Relaxed crystal structures

Ga2S3 (R-3c), relaxed in HSE06:
{"group": "R-3c", "cell": {"a": 6.14, "c": 16.619}, "sites": [["Ga", "12c", 0, 0, 0.1455], ["S", "18e", 0.3013, 0, 0.25]]}

In2O3 (Ima2), relaxed in HSE06:
{"group": "Ima2", "cell": {"a": 8.521, "b": 5.314, "c": 5.623}, "sites": [["In", "4a", 0, 0, 0], ["In", "4b", 0.25, 0.0414, 0.4669], ["O", "4b", 0.25, 0.6703, 0.5679], ["O", "8c", 0.0944, 0.2384, 0.7412]]}

Ga2O3 (Cc), relaxed in HSE06:
{"group": "Cc", "cell": {"a": 9.986, "b": 5.698, "c": 5.865, "beta": 122.24}, "sites": [["Ga", "4a", 0, 0.0631, 0], ["Ga", "4a", 0.1605, 0.4118, 0.4909], ["O", "4a", 0.0786, 0.3647, 0.1215], ["O", "4a", 0.1528, 0.1518, 0.653], ["O", "4a", 0.3703, 0.4981, 0.1342]]}

In2S3 (Cc), relaxed in HSE06:
{"group": "Cc", "cell": {"a": 12.088, "b": 6.997, "c": 7.605, "beta": 121.61}, "sites": [["In", "4a", 0, 0.0698, 0], ["In", "4a", 0.157, 0.4029, 0.49], ["S", "4a", 0.0256, 0.4153, 0.1037], ["S", "4a", 0.2043, 0.0852, 0.6257], ["S", "4a", 0.3613, 0.4104, 0.112]]}
